Relaxed structures: amorphous Ge35Ga15S50

A learned potential made each cell by melting and quenching, and set its density. DFT then relaxed only the atoms.

A cell of the glass (12 Ga, 28 Ge and 40 S atoms), relaxed in r2SCAN-D3:
80
Lattice="12.43 0 0 0 12.43 0 0 0 12.43" pbc="T T T"
Ge 4.402 2.624 0.14
Ge 3.897 7.443 0.137
S 1.929 9.109 0.225
Ge 1.802 11.41 0.213
S 10.147 9.023 0.493
Ge 11.939 12.132 0.723
S 8.751 5.806 0.838
Ge 5.457 10.168 0.819
Ge 6.39 1.068 0.945
S 11.708 3.44 1.114
S 8.553 2.027 1.308
Ga 10.44 7.197 1.707
S 0.15 6.466 1.926
Ge 0.243 1.612 2.025
Ge 2.757 1.672 2.028
Ge 10.816 10.488 2.003
S 2.832 11.85 2.154
Ga 1.099 8.481 2.276
Ge 8.573 4.119 2.561
Ge 4.803 7.259 2.572
S 6.594 8.74 2.56
S 6.168 3.924 2.728
S 8.99 11.341 2.924
S 6.011 0.192 3.001
S 3.13 8.534 3.532
S 12.328 9.877 3.528
S 2.88 4.869 3.579
S 9.854 7.318 3.978
Ga 6.232 2.084 4.134
S 12.02 1.068 4.255
Ge 2.852 2.726 4.269
Ge 5.02 5.393 4.336
S 11.396 4.324 4.548
Ga 9.88 0.171 4.55
Ge 6.693 10.004 4.625
Ge 12.056 6.664 4.781
S 8.391 1.892 5.173
Ga 0.682 3.015 5.434
Ge 8.906 8.98 5.361
S 4.588 2.333 5.665
Ga 9.554 3.808 5.816
Ga 3.515 8.747 5.779
S 10.076 10.901 6.138
S 7.965 5.464 6.184
S 5.696 8.226 6.161
S 2.857 10.88 6.302
Ge 9.044 7.295 7.214
S 11.254 6.808 7.269
S 2.31 7.544 7.332
S 0.99 3.999 7.512
S 9.897 3.192 7.986
Ge 11.433 11.789 7.967
Ge 7.294 3.929 8.083
S 4.489 4.865 8.125
Ga 1.882 9.734 8.089
Ge 4.337 11.895 8.154
Ga 11.444 4.793 8.341
S 6.572 10.811 8.395
Ge 5.972 8.41 8.567
Ge 3.026 3.145 8.846
S 12.264 9.878 8.87
Ge 3.888 6.883 8.981
Ge 8.234 7.749 9.53
S 3.486 10.231 9.642
S 7.573 5.491 9.904
S 9.826 11.56 9.906
Ga 7.534 12.02 10.15
S 12.381 1.796 10.157
S 7.265 1.849 10.278
Ge 2.203 12.308 10.324
S 11.403 5.451 10.583
S 4.121 1.089 10.847
Ge 2.144 6.626 10.854
S 2.348 4.248 10.97
Ge 10.762 0.694 11.268
Ga 9.297 4.792 11.266
Ge 9.042 2.398 11.535
Ga 0.168 3.626 11.47
S 5.71 8.414 11.699
S 7.316 11.522 12.398

A cell of the glass (12 Ga, 28 Ge and 40 S atoms), relaxed in r2SCAN-D3:
80
Lattice="12.43 0 0 0 12.43 0 0 0 12.43" pbc="T T T"
S 10.547 7.51 0.208
S 1.365 8.453 0.193
S 3.528 11.148 0.194
Ge 9.221 0.881 0.404
Ge 2.729 6.664 0.548
Ge 8.979 10.795 0.582
S 2.019 2.016 1.029
Ge 8.567 8.226 0.98
Ge 5.626 5.292 1.304
S 4.917 7.651 1.266
S 6.729 10.906 1.362
S 5.366 1.439 1.677
Ga 3.28 0.253 1.888
S 11.338 3.728 1.88
Ge 9.052 2.767 2.245
S 12.26 11.118 2.161
S 7.697 5.582 2.343
Ga 0.793 9.094 2.291
Ge 10.097 10.721 2.827
Ge 0.541 2.432 2.91
Ge 6.734 0.133 3
S 11.756 7.456 3.125
Ge 9.22 0.522 3.526
Ga 4.682 8.177 3.484
S 2.637 9.232 3.743
Ge 9.546 8.395 3.806
Ge 2.969 11.5 4.053
S 4.79 6.034 4.539
S 1.369 4.767 4.6
Ge 7.18 5.29 4.609
S 6.222 9.423 4.566
S 6.511 3.036 4.751
Ge 5.319 11.506 4.805
Ge 12.331 6.427 5.039
Ge 1.347 0.089 5.724
S 10.615 5.245 5.74
S 8.678 0.194 5.783
S 12.063 10.93 5.758
S 9.747 8.662 6.185
Ga 7.698 2.172 6.429
S 1.002 7.717 6.399
S 11.687 2 6.668
Ge 3.954 6.04 6.729
Ge 8.826 6.463 6.7
S 3.077 2.51 6.84
Ga 1.859 4.446 6.852
Ga 10.737 12.402 6.877
S 4.304 8.275 7.291
Ge 5.198 11.651 7.314
Ge 11.774 9.052 7.459
S 8.588 3.716 7.808
Ge 6.492 9.341 7.763
Ge 2.683 11.985 7.941
S 5.634 5.001 8.016
S 6.285 1.135 8.07
Ga 4.749 2.818 8.225
Ge 10.652 3.028 8.372
Ge 0.076 4.681 8.678
S 10.175 11.632 8.925
S 12.035 6.746 9.274
S 2.136 10.019 9.307
S 8.716 7.674 9.426
Ga 3.829 8.545 9.523
S 1.648 0.672 9.757
Ge 10.022 1.182 9.875
Ga 4.867 5.228 10.209
S 5.823 9.426 10.211
S 3.113 6.613 10.471
S 4.438 2.973 10.566
Ga 10.259 6.516 10.664
S 8.073 1.412 10.917
S 0.893 4.155 10.901
S 9.666 4.352 11.007
Ga 2.285 2.363 11.104
Ge 7.36 7.891 11.17
Ge 1.427 11.043 11.426
S 6.623 5.645 11.498
S 11.333 1.137 11.794
Ga 11.404 3.468 12.016
Ge 5.625 12.301 12.123

A cell of the glass (12 Ga, 28 Ge and 40 S atoms), relaxed in r2SCAN-D3:
80
Lattice="12.43 0 0 0 12.43 0 0 0 12.43" pbc="T T T"
S 9.418 8.15 0.066
S 2.776 9.552 0.09
S 9.372 2.497 0.34
Ge 7.182 1.469 0.384
S 1.727 3.555 0.52
Ga 0.628 8.914 0.454
S 3.906 0.67 0.912
Ge 5.395 3.979 0.865
S 7.303 5.504 1.182
S 0.291 0.121 1.281
Ge 6.248 9.987 1.494
Ge 3.865 10.922 1.521
S 3.982 6.133 1.569
Ga 2.03 1.595 1.686
Ge 1.507 5.543 1.885
Ga 9.16 4.31 1.978
Ge 7.344 12.169 2.273
S 12.042 9.189 2.448
S 9.538 11.883 2.513
S 10.901 5.601 2.598
Ge 0.531 11.093 2.998
S 6.091 8.508 3.436
S 2.706 10.982 3.483
S 1.417 2.416 3.843
S 8.277 3.192 3.759
Ge 4.585 6.637 3.801
S 5.013 2.57 3.99
Ge 3.23 3.921 4.405
Ge 6.379 4.313 4.629
Ge 2.295 7.751 4.553
Ge 6.434 12.423 4.619
Ga 9.632 11.336 4.7
Ge 11.048 5.3 4.895
S 12.181 11.654 5.029
Ge 10.19 2.85 5.222
Ge 5.682 9.963 5.178
S 9.6 9.187 5.423
Ga 1.135 1.004 5.636
S 8.267 0.116 5.968
Ge 0.668 6.34 6.014
S 3.293 0.457 6.316
Ge 3.571 9.064 6.258
Ge 7.636 9.103 6.445
S 7.392 6.804 6.491
S 3.431 4.004 6.831
Ga 9.575 6.052 6.75
Ge 6.886 3.802 7.118
S 9.181 3.661 7.223
S 0.125 2.247 7.276
Ga 1.248 4.394 7.458
S 12.315 8.012 7.546
Ge 3.043 11.045 7.634
S 6.252 1.813 7.871
Ga 4.038 2.068 7.921
S 4.241 7.712 7.941
S 0.884 11.143 8.236
Ge 6.46 5.882 8.594
S 7.619 9.625 8.607
S 10.032 12.389 8.695
Ga 12.143 0.647 9.03
Ge 10.56 6.914 8.968
Ga 5.483 9.161 9.19
Ge 1.279 8.914 9.282
S 4.402 11.155 9.358
S 1.425 5.127 9.627
S 2.95 1.671 9.82
S 8.37 5.626 9.979
Ge 10.019 8.999 10.517
Ge 9.341 11.539 10.649
Ga 2.782 3.639 10.813
Ge 11.736 5.351 10.82
S 12.316 1.775 10.936
S 12.137 9.827 10.991
S 4.83 4.658 11.056
S 7.299 12.381 11.052
S 5.859 8.228 11.409
Ge 3.815 7 11.599
Ga 7.759 6.843 11.752
Ge 10.777 0.741 12.184
S 0.675 6.684 12.393

A cell of the glass (12 Ga, 28 Ge and 40 S atoms), relaxed in r2SCAN-D3:
80
Lattice="12.43 0 0 0 12.43 0 0 0 12.43" pbc="T T T"
Ge 0.373 2.227 0.104
Ga 9.469 8.34 0.125
S 11.717 12.247 0.313
S 8.037 1.195 0.545
S 8.461 10.193 0.78
Ga 10.843 5.001 0.986
S 0.783 5.264 1.09
S 7.147 4.498 1.192
Ga 9.578 12.072 1.223
Ge 4.151 5.99 1.273
Ge 4.199 1.474 1.451
Ge 1.899 7.365 1.653
S 9.838 6.924 1.94
S 1.795 1.732 1.987
Ge 8.276 2.776 2.054
S 5.81 7.624 2.134
S 10.417 3.312 2.41
Ga 7.663 6.278 2.455
S 3.228 9.943 2.593
Ga 1.636 3.878 2.799
S 3.878 4.423 3.134
Ge 4.197 12.082 3.299
S 6.439 11.061 3.379
S 9.882 0.163 3.481
S 0.597 7.759 3.66
S 7.167 2.38 3.988
Ge 1.761 9.636 4.204
S 0.472 11.41 4.245
Ga 7.738 0.225 4.316
Ge 5.399 7.689 4.449
S 0.365 4.367 4.607
Ge 3.718 5.882 4.844
S 7.151 6.092 4.807
Ge 10.704 10.852 4.934
Ge 1.328 6.232 5.274
Ge 5.151 10.223 5.265
S 2.641 1.817 5.388
Ge 4.611 0.752 5.828
Ge 10.711 2.746 6.05
S 2.641 9.253 6.266
S 11.144 0.262 6.677
S 7.636 12.222 6.725
Ge 4.575 4.685 6.847
S 8.421 8.765 7.006
Ga 7.426 6.735 7.06
Ge 0.896 11.143 7.142
Ga 1.115 7.711 7.186
S 11.82 9.202 7.164
Ge 5.955 2.617 7.287
Ge 8.434 3.136 7.347
Ge 6.594 10.199 7.438
S 5.129 6.938 7.519
Ge 1.921 1.714 7.569
S 11.744 3.66 7.887
S 3.75 12.374 7.95
Ga 9.455 0.05 8.126
S 2.709 4.102 8.077
S 8.708 5.319 8.199
Ge 10.087 8.482 8.814
S 8.955 1.945 9.348
S 1.645 7.134 9.265
Ga 3.89 7.204 9.556
S 5.696 2.386 9.686
S 9.62 10.786 9.654
S 0.977 11.326 9.662
Ge 5.083 0.133 9.803
Ge 11.199 2.736 9.927
Ga 3.743 3.608 10.047
Ge 6.558 10.435 10.061
S 4.311 9.404 10.236
Ge 8.143 5.125 10.787
S 4.722 5.513 10.766
S 2.215 1.956 10.882
Ga 11.565 10.937 10.907
S 8.054 7.459 11.028
S 10.56 4.893 11.134
Ge 2.452 10.47 11.263
S 11.6 8.728 11.566
Ge 3.579 0.277 11.78
Ge 1.448 8.17 11.768

A cell of the glass (12 Ga, 28 Ge and 40 S atoms), relaxed in r2SCAN-D3:
80
Lattice="12.43 0 0 0 12.43 0 0 0 12.43" pbc="T T T"
S 2.204 0.25 0.077
S 0.562 6.679 0.061
S 11.973 3.082 0.211
Ge 8.908 7.679 0.232
Ga 5.05 8.476 0.233
S 11.32 12.08 0.237
S 8.576 2.033 0.267
Ge 3.884 5.143 0.305
S 5.237 10.751 0.979
Ga 1.366 2.091 1.13
S 3.109 3.48 1.708
Ge 5.335 2.384 1.771
Ga 3.348 11.78 1.772
Ge 4.539 6.848 1.964
S 8.97 10.259 1.962
Ge 10.295 12.08 2.248
Ge 8.526 1.521 2.593
S 1.644 10.511 2.68
Ge 6.279 11.464 3.108
S 2.611 7.345 3.161
S 4.397 0.643 3.335
S 0.356 5.159 3.295
S 8.162 6.834 3.331
S 0.834 1.491 3.389
S 6.162 3.914 3.492
S 9.798 3.395 3.566
Ge 12.367 11.776 3.724
Ga 9.201 8.887 3.759
Ge 5.909 6.298 3.953
S 11.368 8.393 4.029
Ga 11.992 3.316 4.255
Ga 2.812 9.32 4.298
Ge 2.441 5.204 4.373
S 5.151 9.603 4.371
Ga 9.183 5.316 4.805
Ge 11.226 6.627 5.439
S 8.473 10.322 5.504
S 7.748 1.237 5.631
Ga 6.49 3.085 5.597
Ge 3.751 0.406 6.242
S 1.723 9.529 6.227
Ge 0.071 11.119 6.252
Ge 0.888 5.579 6.386
Ga 6.297 9.787 6.362
S 12.427 3.457 6.456
S 7.617 4.85 6.544
S 4.444 2.697 6.63
Ge 5.455 6.187 6.745
S 10.059 7.795 7.239
Ge 10.148 10.074 7.154
S 5.483 11.643 7.614
Ge 7.445 0.445 7.693
S 6.329 8.078 7.732
Ge 1.457 0.27 7.818
Ga 4.915 3.073 8.891
Ge 1.073 6.033 8.917
Ge 2.993 9.094 8.892
Ge 9.319 11.814 8.988
Ge 10.478 1.745 9.092
S 0.67 8.316 9.058
S 4.815 5.353 9.156
S 0.294 1.468 9.346
S 7.04 2.127 9.26
Ge 9.546 6.676 9.355
S 11.46 5.15 9.513
S 2.063 11.215 9.52
S 3.21 2.221 10.001
Ge 6.852 5.553 10.487
Ge 3.826 0.131 10.647
S 10.185 8.476 10.739
S 7.898 11.267 10.662
Ga 2.423 6.175 11.048
Ge 6.766 0.727 11.332
S 6.788 7.847 11.303
S 3.173 8.442 11.301
Ge 0.081 8.826 11.386
Ge 10.533 1.492 11.657
Ga 11.416 5.24 11.831
S 5.933 4.379 12.335
S 9.297 5.357 12.416

A cell of the glass (12 Ga, 28 Ge and 40 S atoms), relaxed in r2SCAN-D3:
80
Lattice="12.43 0 0 0 12.43 0 0 0 12.43" pbc="T T T"
S 11.448 5.388 0
S 10.743 1.857 0.08
Ge 0.871 6.938 0.328
S 3.601 1.864 0.615
S 9.491 9.226 0.555
Ga 12.338 3.316 0.66
S 3.032 9.527 0.736
Ge 4.764 7.978 0.822
Ga 5.225 3.4 0.889
S 7.864 6.22 0.966
S 6.48 9.427 1.095
S 0.256 11.184 1.124
Ge 6.41 0.115 1.721
S 7.162 2.417 1.685
Ge 3.833 11.489 2.319
S 4.773 4.959 2.458
Ge 10.018 9.294 2.731
Ge 7.026 5.275 2.77
Ge 11.271 11.439 2.847
S 11.023 7.258 2.853
S 0.202 2.683 2.964
Ge 10.441 1.54 3.148
Ge 4.685 7.859 3.371
S 7.966 12.002 3.355
Ge 7.979 3.18 3.82
S 1.679 5.85 4.028
S 4.383 1.72 4.097
S 4.818 10.132 4.138
S 6.709 7.125 4.272
S 2.012 11.757 4.423
Ge 8.225 8.841 4.602
Ga 12.163 7.035 4.712
Ga 0.695 3.901 4.818
Ge 6.847 10.964 5.017
Ge 12.402 11.113 4.98
Ge 3.724 6.283 5.132
Ge 5.974 2.83 5.318
S 10.45 1.476 5.634
Ga 3.127 0.81 5.701
S 0.002 8.892 6.001
S 11.681 5.094 6.12
S 1.583 2.5 6.428
S 9.093 7.556 6.397
S 3.097 7.963 6.562
Ge 6.291 0.585 6.67
Ge 4.465 4.431 6.81
Ga 10.271 3.393 6.858
S 9.761 10.855 6.939
Ge 11.657 12.404 7.005
S 8.161 3.96 7.06
S 4.253 0.084 7.494
Ge 10.672 8.77 7.684
Ge 4.961 8.512 7.928
Ga 8.02 5.994 7.967
S 5.727 6.153 8.01
Ge 1.513 7.448 8.403
Ga 1.058 3.227 8.578
S 7.538 0.661 8.692
S 11.228 3.063 8.997
S 2.251 5.133 9.043
Ga 8.922 11.294 9.045
S 3.305 8.345 9.73
S 8.15 9.401 9.864
Ge 11.296 6.049 10.112
S 8.894 6.226 10.081
S 11.034 11.548 10.146
S 1.578 1.688 10.234
S 5.028 10.948 10.37
Ge 5.757 0.785 10.514
Ga 11.67 1.266 10.586
S 12.403 8.285 10.981
Ge 2.776 10.427 10.951
Ge 5.031 6.387 11.114
S 5.95 4.158 11.286
Ge 2.604 5.535 11.348
Ga 6.934 10.284 11.526
Ge 8.306 4.439 11.898
S 7.561 0.027 12.029
Ge 2.099 3.158 12.02
Ga 11.371 10.079 12.104
